Relaxed surfaces of Ba3Nb2O8 (R-3m)

Miller indices refer to the conventional cell with roughly a = 6.0 Å, c = 21.3 Å. A slab's termination, or an adsorbate's site, needn't be the most stable one. Unless it was free, the lattice is the bulk crystal's, which may come from another functional.

A (10-11) slab (18 Ba, 12 Nb and 48 O atoms), relaxed in r2SCAN+rVV10 with the first 28 atoms held:
78
Lattice="7.9194 0 0 -3.3589 11.1205 0 0 0 30.9696" pbc="T T F"
Ba 2.28 2.313 12.957
Ba 4.56 7.873 12.957
Ba 6.369 3.883 13.965
Ba 0.73 9.444 13.965
O 4.606 1.359 14.123
O -1.033 6.919 14.123
O -0.046 1.649 14.309
O 1.09 4.418 14.309
O 2.234 7.209 14.309
O 3.37 9.979 14.309
O 4.066 4.828 14.572
O -1.574 10.388 14.572
Nb 2.413 5.506 15.007
Nb -3.226 11.066 15.007
Nb 4.428 1.432 15.962
Nb -1.212 6.992 15.962
O 2.775 2.11 16.397
O 5.055 7.67 16.397
O 5.751 2.519 16.661
O -1.033 5.289 16.661
O 0.112 8.08 16.661
O 1.247 10.849 16.661
O 7.873 0.019 16.847
O 2.234 5.579 16.847
Ba 0.471 3.054 17.004
Ba 2.752 8.615 17.004
Ba 4.56 4.625 18.013
Ba -1.079 10.185 18.013
Ba 4.507 11.104 8.441
O -1.103 10.163 9.007
Ba 4.015 1.725 9.1
O 4.362 4.568 9.113
Ba -1.605 7.037 9.055
O 4.018 8.415 9.197
O 6.592 2.08 9.262
O 1.508 2.237 9.256
O 2.114 10.574 9.321
O -0.128 4.936 9.369
O 0.936 7.69 9.384
Nb 0.031 3.195 9.878
Nb 2.309 8.795 9.857
Nb -1.189 10.225 10.847
Nb 4.341 4.674 10.923
O -2.881 10.9 11.158
O 4.615 2.931 11.541
O 5.679 5.861 11.473
O 3.448 0.246 11.558
O -1.063 8.544 11.595
O -0.043 3.172 11.733
O 2.741 5.185 11.671
O 2.303 8.815 11.715
Ba 0.498 6.281 11.877
Ba 6.117 0.722 11.973
Ba 6.363 0.655 18.997
Ba 0.704 6.217 19.092
O 1.245 9.326 19.237
O -1.101 3.683 19.254
O -1.54 7.313 19.299
O 1.113 1.131 19.412
O 2.264 3.954 19.374
O 4.506 9.567 19.429
O 3.441 6.637 19.496
O 4.083 1.598 19.811
Nb 4.78 7.824 20.047
Nb 2.391 2.273 20.122
Nb -1.107 3.703 21.113
Nb 1.171 9.303 21.092
O 7.007 1.924 21.649
O 0.265 4.808 21.586
O 1.33 7.562 21.601
O -0.306 10.261 21.714
O 2.529 10.418 21.708
O 5.103 4.083 21.773
Ba 2.807 5.461 21.915
O 4.758 7.93 21.857
Ba -2.814 10.773 21.87
O 2.304 2.335 21.963
Ba 4.614 1.394 22.529

A (10-11) slab (9 Ba, 6 Nb and 24 O atoms), relaxed in r2SCAN+rVV10 with the first 25 atoms held:
39
Lattice="6.0097 0 0 -3.0048 7.3272 0 0 0 33.6937" pbc="T T F"
Ba 3.005 3.187 12.799
O 0 2.514 12.957
O -1.508 5.427 13.143
O 1.508 5.427 13.143
O 3.005 0.697 13.406
Nb 0 6.239 13.841
Nb 0 2.321 14.796
O 0 0.535 15.231
O 1.508 3.133 15.494
O 4.502 3.133 15.494
O 0 6.045 15.681
Ba 3.005 5.372 15.838
Ba 3.005 1.232 16.847
Ba 0 4.42 17.856
O 3.005 3.746 18.013
O -1.497 6.659 18.199
O 1.497 6.659 18.199
O 0 1.93 18.463
Nb 0 0.144 18.898
Nb 3.005 3.553 19.852
O 3.005 1.767 20.288
O -1.497 4.365 20.551
O 1.497 4.365 20.551
O 3.005 7.278 20.737
Ba 0 6.604 20.895
O 3.005 1.366 8.112
Nb 3.005 1.17 9.842
O 0 6.696 10.428
Ba 0 4.095 10.626
O 1.569 2.105 10.669
O 4.441 2.105 10.669
Ba 0 0.209 11.853
Ba 0 2.256 21.841
O 1.569 0.36 23.024
O 4.441 0.36 23.024
Ba 3.005 5.697 23.067
O 3.005 3.095 23.265
Nb 3.005 1.295 23.852
O 3.005 1.099 25.582

A (01-15) slab (12 Ba, 8 Nb and 32 O atoms), relaxed in r2SCAN+rVV10 with the first 20 atoms held:
52
Lattice="6.0097 0 0 3.0048 11.2214 0 0 0 28.3623" pbc="T T F"
O 3.005 3.214 12
Nb 6.01 8.053 12.438
Ba 6.01 3.647 12.538
Ba 3.005 5.878 12.522
Ba 3.005 10.373 12.53
Nb 3.005 1.472 12.623
O 6.01 6.312 13.061
O 1.497 1.194 13.657
O 4.513 1.194 13.657
O 6.01 9.219 13.859
O 3.005 7.504 14.503
O 1.497 4.308 14.706
O 4.513 4.308 14.706
O 3.005 10.412 15.301
Nb 3.005 4.03 15.74
Ba 6.01 1.855 15.824
Ba 6.01 6.35 15.832
Ba 6.01 10.845 15.84
Nb 3.005 8.67 15.924
O 3.005 2.289 16.363
O 6.01 4.302 8.078
O 1.585 1.171 8.372
O 4.425 1.171 8.372
O 6.01 7.405 8.604
Ba 6.01 10.219 9.087
Nb 6.01 0.859 9.235
Ba 3.005 3.225 9.167
Nb 6.01 5.644 9.268
Ba 3.005 7.637 9.412
O 3.005 10.223 9.529
O 1.554 5.388 10.281
O 4.456 5.388 10.281
O 6.01 1.705 10.878
O 3.005 0.188 11.294
O 4.472 8.317 11.437
O 7.547 8.317 11.437
O 4.542 8.407 16.926
O 7.477 8.407 16.926
O 3.005 5.314 17.068
O 6.01 3.797 17.485
O 1.554 0.115 18.082
O 4.456 0.115 18.082
O 6.01 6.5 18.833
Ba 6.01 9.087 18.95
Nb 6.01 4.643 19.128
Nb 3.005 11.08 19.094
Ba 3.005 2.278 19.195
Ba 3.005 6.504 19.275
O 3.005 9.318 19.759
O 1.585 4.331 19.99
O 4.425 4.331 19.99
O 6.01 1.2 20.285

A (01-12) slab (18 Ba, 12 Nb and 48 O atoms), relaxed in r2SCAN+rVV10 with the first 30 atoms held:
78
Lattice="7.9194 0 0 0 12.0193 0 0 0 29.508" pbc="T T F"
O 4.449 3.005 12.251
O 4.449 9.015 12.251
O 1.19 0 12.578
O 1.19 6.01 12.578
Ba 1.809 3.005 12.887
Ba 1.809 9.015 12.887
O 6.134 0 13.065
O 6.134 6.01 13.065
Nb 7.786 0 13.871
Nb 7.786 6.01 13.871
O 3.313 1.508 14.582
O 3.313 4.502 14.582
O 3.313 7.518 14.582
O 3.313 10.511 14.582
Ba 5.639 3.005 14.754
Ba 5.639 9.015 14.754
O 0.046 1.508 14.926
O 0.046 4.502 14.926
O 0.046 7.518 14.926
O 0.046 10.511 14.926
Nb 3.492 0 15.637
Nb 3.492 6.01 15.637
O 5.144 0 16.443
O 5.144 6.01 16.443
Ba 1.55 3.005 16.621
Ba 1.55 9.015 16.621
O 2.169 0 16.93
O 2.169 6.01 16.93
O 6.829 3.005 17.257
O 6.829 9.015 17.257
O 2.949 2.406 7.697
O 2.953 8.422 7.699
Ba 3.975 0.133 8.348
Ba 3.973 6.144 8.348
O 0.123 2.5 8.793
O 0.124 8.513 8.793
Nb 1.868 2.922 9.084
Nb 1.87 8.934 9.086
O 2.139 4.741 9.596
O 2.142 10.751 9.604
O 5.412 1.431 10.015
O 5.49 4.634 9.994
O 5.413 7.441 10.015
O 5.493 10.644 9.995
Ba 7.829 0.202 10.238
Ba 7.829 6.212 10.238
O 2.317 1.721 10.44
O 2.318 7.728 10.439
Nb 5.727 3.03 10.91
Nb 5.727 9.039 10.911
O 7.344 2.938 11.797
O 7.344 8.946 11.798
Ba 3.851 0.032 11.936
Ba 3.852 6.041 11.937
Ba 7.426 0.033 17.569
Ba 7.427 6.04 17.571
O 3.935 2.934 17.705
O 3.933 8.951 17.715
Nb 5.55 3.029 18.597
Nb 5.553 9.039 18.598
O 1.04 1.715 19.072
O 1.042 7.731 19.068
Ba 3.451 0.201 19.268
Ba 3.45 6.21 19.269
O 5.867 1.431 19.492
O 5.784 4.634 19.512
O 5.866 7.439 19.492
O 5.789 10.643 19.515
O 1.215 4.74 19.899
O 1.226 10.75 19.914
Nb 1.492 2.925 20.42
Nb 1.491 8.93 20.426
O 3.24 2.51 20.706
O 3.234 8.502 20.721
Ba 7.31 0.136 21.157
Ba 7.303 6.142 21.157
O 0.416 2.413 21.812
O 0.405 8.417 21.81

A (11-23) slab (12 Ba, 8 Nb and 32 O atoms), relaxed in r2SCAN+rVV10 with the first 24 atoms held:
52
Lattice="7.9194 0 0 2.2802 10.1562 0 0 0 28.5687" pbc="T T F"
O 3.313 4.597 12.058
Nb 3.492 2.772 12.3
O 7.965 4.438 12.364
O 9.11 9.515 12.353
O 6.134 9.291 12.785
Ba 5.639 5.846 12.9
O 5.144 2.401 13.015
O 2.169 2.177 13.447
O 3.313 7.254 13.437
Nb 7.786 8.92 13.5
O 7.965 7.095 13.743
Ba 7.448 1.884 14.012
Ba 1.55 4.986 14.557
O 3.313 9.931 14.826
O 6.829 4.693 15.122
Nb 3.492 8.106 15.068
O 7.965 9.772 15.132
O 3.854 4.469 15.554
Ba 3.359 1.024 15.669
O 5.144 7.735 15.783
O 1.033 2.432 16.205
O 2.169 7.511 16.215
Nb 5.506 4.098 16.269
O 5.685 2.273 16.511
O 5.303 6.336 8.176
Ba 3.82 4.463 9.146
O 6.114 9.211 9.364
Nb 5.689 7.421 9.59
O 1.206 4.425 9.69
O 6.019 3.54 10.069
Ba 5.585 0.725 10.369
O 4.076 7.336 10.56
O 3.361 1.914 10.673
Nb 7.787 3.625 10.693
O 6.97 6.638 10.698
O 8.041 1.812 11.004
Ba 1.598 6.61 11.379
Ba 3.963 9.884 11.608
Ba 7.315 7.143 16.961
Ba 7.4 0.26 17.19
O 8.877 5.058 17.564
O 2.028 0.232 17.871
Nb 1.211 3.245 17.876
O 5.637 4.956 17.896
O 7.202 9.691 18.009
Ba 3.413 6.145 18.2
O 2.979 3.33 18.5
O 7.792 2.445 18.879
Nb 5.589 9.605 18.979
O 5.164 7.815 19.205
Ba 5.177 2.407 19.422
O 3.695 0.533 20.393

A (0001) slab (6 Ba, 4 Nb and 16 O atoms), relaxed in r2SCAN+rVV10 with the first 10 atoms held:
26
Lattice="6.0097 0 0 -3.0048 5.2045 0 0 0 28.6346" pbc="T T F"
Nb 0 0 12.301
O 0 1.741 12.924
O -1.497 4.334 12.924
O 1.497 4.334 12.924
Ba 3.005 1.735 13.616
Ba 0 3.47 15.019
O 1.508 0.871 15.71
O 4.502 0.871 15.71
O 3.005 3.463 15.71
Nb 0 0 16.334
Ba 0 0 8.062
O 3.005 0.011 8.571
O 1.512 2.597 8.571
O 4.497 2.597 8.571
Nb 3.005 1.735 9.222
O 0 0 10.443
Ba 0 3.47 10.673
O 3.005 1.735 11.074
O 0 3.47 17.56
Ba 3.005 1.735 17.962
O 0 0 18.191
Nb 0 3.47 19.413
O -1.493 2.608 20.064
O 1.493 2.608 20.064
O 0 5.193 20.064
Ba 0 0 20.573

A (10-11) slab (24 Ba, 16 Nb and 64 O atoms), relaxed in r2SCAN+rVV10 with the first 34 atoms held:
104
Lattice="7.9194 0 0 -3.3589 11.1205 0 0 0 36.0262" pbc="T T F"
O 4.066 4.828 14.572
O -1.574 10.388 14.572
Nb 2.413 5.506 15.007
Nb -3.226 11.066 15.007
Nb 4.428 1.432 15.962
Nb -1.212 6.992 15.962
O 2.775 2.11 16.397
O 5.055 7.67 16.397
O 5.751 2.519 16.661
O -1.033 5.289 16.661
O 0.112 8.08 16.661
O 1.247 10.849 16.661
O 7.873 0.019 16.847
O 2.234 5.579 16.847
Ba 0.471 3.054 17.004
Ba 2.752 8.615 17.004
Ba 4.56 4.625 18.013
Ba -1.079 10.185 18.013
Ba 6.369 0.636 19.022
Ba 0.73 6.196 19.022
O -1.033 3.671 19.179
O 1.247 9.231 19.179
O 1.09 1.171 19.366
O 2.234 3.961 19.366
O 3.37 6.731 19.366
O 4.515 9.522 19.366
O 4.066 1.58 19.629
O -1.574 7.141 19.629
Nb 2.413 2.258 20.064
Nb 4.693 7.818 20.064
Nb 6.708 3.745 21.019
Nb 1.069 9.305 21.019
O 5.055 4.422 21.454
O -0.584 9.982 21.454
Ba 7.827 0.001 8.451
Ba -1.64 7.102 9.039
O -1.149 10.142 9.033
Ba 3.968 1.759 9.133
O 4.251 4.554 9.149
O 3.971 8.434 9.146
O 1.446 2.254 9.188
O 6.543 2.089 9.315
O -0.199 4.951 9.346
O 2.067 10.585 9.347
O 0.906 7.692 9.4
Nb -0.004 3.216 9.869
Nb 2.282 8.804 9.857
Nb -1.226 10.269 10.871
Nb 4.311 4.717 10.952
O -2.939 10.905 11.14
O 5.637 5.95 11.428
O 3.393 0.346 11.524
O 4.657 3.004 11.598
O -0.009 3.24 11.727
O -1.047 8.613 11.665
O 2.302 8.787 11.716
O 2.718 5.175 11.769
Ba 0.465 6.293 11.825
Ba 6.089 0.732 11.986
Ba 2.296 2.436 13.022
Ba 4.545 7.875 13.029
Ba 0.716 9.398 13.94
Ba 6.385 3.887 13.957
O 4.599 1.366 14.122
O -1.035 6.896 14.119
O -0.046 1.643 14.296
O 3.362 9.999 14.289
O 1.059 4.397 14.4
O 2.238 7.236 14.367
O 2.423 10.413 21.626
O 6.887 2.047 21.73
O 0.12 4.811 21.737
O 1.243 7.575 21.659
O 2.242 2.324 21.905
O 4.516 7.914 21.907
Ba 2.766 5.412 22.086
Ba -2.903 10.924 22.069
Ba 4.545 1.254 23.004
Ba -1.063 6.936 22.998
Ba 0.752 2.958 24.04
Ba 3.017 8.518 24.201
O 6.85 0.45 24.299
O 1.18 6.023 24.31
O 0.763 9.636 24.257
O 2.183 0.686 24.428
O 4.529 6.198 24.361
O 3.448 3.344 24.502
O -2.155 8.86 24.598
O 6.421 3.906 24.886
Nb -0.829 10.094 25.074
Nb 4.708 4.541 25.155
Nb 6.844 0.474 26.157
Nb 1.2 6.007 26.169
O 2.576 7.119 26.626
O 0.298 1.601 26.712
O 1.414 4.226 26.679
O 3.681 9.86 26.68
O 5.395 1.436 26.838
Ba 2.872 1.931 26.893
O -0.489 6.377 26.88
O -0.769 10.256 26.877
O 4.631 4.669 26.993
Ba 5.122 7.708 26.987
Ba -0.986 3.689 27.575

A (01-15) slab (18 Ba, 12 Nb and 48 O atoms), relaxed in r2SCAN+rVV10 with the first 26 atoms held:
78
Lattice="6.0097 0 0 3.0048 11.2214 0 0 0 34.9658" pbc="T T F"
O 3.005 7.504 14.503
O 1.497 4.308 14.706
O 4.513 4.308 14.706
O 3.005 10.412 15.301
Nb 3.005 4.03 15.74
Ba 6.01 1.855 15.824
Ba 6.01 6.35 15.832
Ba 6.01 10.845 15.84
Nb 3.005 8.67 15.924
O 3.005 2.289 16.363
O 4.513 8.393 16.959
O 7.506 8.393 16.959
O 3.005 5.196 17.161
O 6.01 3.481 17.805
O 1.508 0.285 18.007
O 4.502 0.285 18.007
O 6.01 6.389 18.603
Nb 6.01 0.007 19.041
Ba 3.005 2.327 19.134
Ba 3.005 6.822 19.142
Ba 6.01 9.053 19.126
Nb 6.01 4.647 19.226
O 3.005 9.487 19.664
O 1.508 4.37 20.26
O 4.502 4.37 20.26
O 6.01 1.173 20.462
O 6.01 4.331 8.092
O 1.591 1.209 8.448
O 4.418 1.209 8.448
O 6.01 7.427 8.643
Ba 3.005 3.312 9.065
Ba 6.01 10.203 9.141
Nb 6.01 0.847 9.279
Nb 6.01 5.664 9.3
Ba 3.005 7.634 9.474
O 3.005 10.207 9.487
O 1.556 5.395 10.3
O 4.454 5.395 10.3
O 6.01 1.557 10.988
O 4.466 8.34 11.476
O 7.554 8.34 11.476
O 6.01 11.168 11.456
O 3.005 3.094 11.794
Ba 6.01 3.595 12.534
Nb 6.01 8.057 12.467
Ba 3.005 10.412 12.545
Nb 3.005 1.406 12.595
Ba 3.005 5.833 12.58
O 6.01 6.288 13.01
O 1.531 1.248 13.692
O 4.478 1.248 13.692
O 6.01 9.069 13.997
O 6.01 10.83 20.969
O 4.536 7.429 21.274
O 7.483 7.429 21.274
O 3.005 2.39 21.956
Ba 6.01 2.844 22.386
Ba 3.005 5.083 22.431
Nb 6.01 7.272 22.371
Ba 3.005 9.486 22.42
Nb 3.005 0.621 22.499
O 6.01 5.583 23.172
O 1.461 0.337 23.49
O 4.549 0.337 23.49
O 6.01 8.731 23.51
O 3.005 7.12 23.978
O 1.449 3.283 24.666
O 4.561 3.283 24.666
Ba 6.01 1.044 25.492
O 3.005 9.691 25.479
Nb 3.005 3.013 25.666
Nb 3.005 7.83 25.687
Ba 6.01 9.695 25.825
Ba 6.01 5.365 25.901
O 3.005 1.25 26.323
O 4.596 7.469 26.518
O 7.423 7.469 26.518
O 3.005 4.346 26.874

A (11-23) slab (18 Ba, 12 Nb and 48 O atoms), relaxed in r2SCAN+rVV10 with the first 28 atoms held:
78
Lattice="7.9194 0 0 2.2802 10.1562 0 0 0 34.1053" pbc="T T F"
Ba 7.448 1.884 14.012
Ba 1.55 4.986 14.557
O 3.313 9.931 14.826
O 6.829 4.693 15.122
Nb 3.492 8.106 15.068
O 7.965 9.772 15.132
O 3.854 4.469 15.554
Ba 3.359 1.024 15.669
O 5.144 7.735 15.783
O 1.033 2.432 16.205
O 2.169 7.511 16.215
Nb 5.506 4.098 16.269
O 5.685 2.273 16.511
Ba 7.448 7.218 16.78
Ba 7.189 0.164 17.325
O 8.952 5.109 17.594
Nb 1.212 3.284 17.837
O 5.685 4.95 17.9
O 6.829 10.027 17.89
O 3.854 9.803 18.322
Ba 3.359 6.358 18.437
O 2.864 2.913 18.552
O 7.808 2.689 18.984
O 8.952 7.766 18.973
Nb 5.506 9.432 19.037
O 5.685 7.607 19.279
Ba 5.168 2.396 19.548
Ba 7.189 5.498 20.094
O 5.243 6.334 8.207
Ba 3.783 4.431 9.172
O 6 9.219 9.412
Nb 5.629 7.414 9.622
O 1.173 4.405 9.727
O 5.99 3.454 10.001
Ba 5.524 0.718 10.35
O 4.027 7.339 10.603
O 3.277 1.92 10.715
Nb 7.738 3.559 10.675
O 6.924 6.649 10.731
O 8.002 1.747 10.972
Ba 1.565 6.591 11.389
Ba 3.94 9.884 11.578
O 3.432 4.605 12.009
O 9.032 9.403 12.202
Nb 3.488 2.774 12.332
O 7.844 4.299 12.374
O 6.057 9.258 12.906
O 5.085 2.134 12.997
Ba 5.621 5.944 12.964
O 2.145 2.274 13.488
O 3.237 7.172 13.495
Nb 7.761 8.929 13.502
O 7.957 7.116 13.787
O 6.68 0.266 20.318
O 3.481 0.21 20.61
O 4.572 5.108 20.617
Nb 9.156 8.609 20.603
Ba 1.097 1.438 21.141
O 1.633 5.248 21.108
O 2.941 8.28 21.199
O 6.793 3.083 21.731
Nb 3.23 4.608 21.773
O 7.885 8.136 21.903
O 3.286 2.777 22.096
Ba 5.058 7.654 22.527
Ba 5.152 0.79 22.716
O 6.635 5.635 23.134
O 7.713 0.733 23.375
Nb 6.899 3.823 23.43
O 3.441 5.462 23.39
O 2.69 0.043 23.502
Ba 9.113 6.664 23.755
O 8.648 3.928 24.104
O 5.544 2.977 24.378
Nb 3.369 10.124 24.483
O 2.998 8.319 24.694
Ba 2.935 2.951 24.933
O 1.475 1.048 25.898
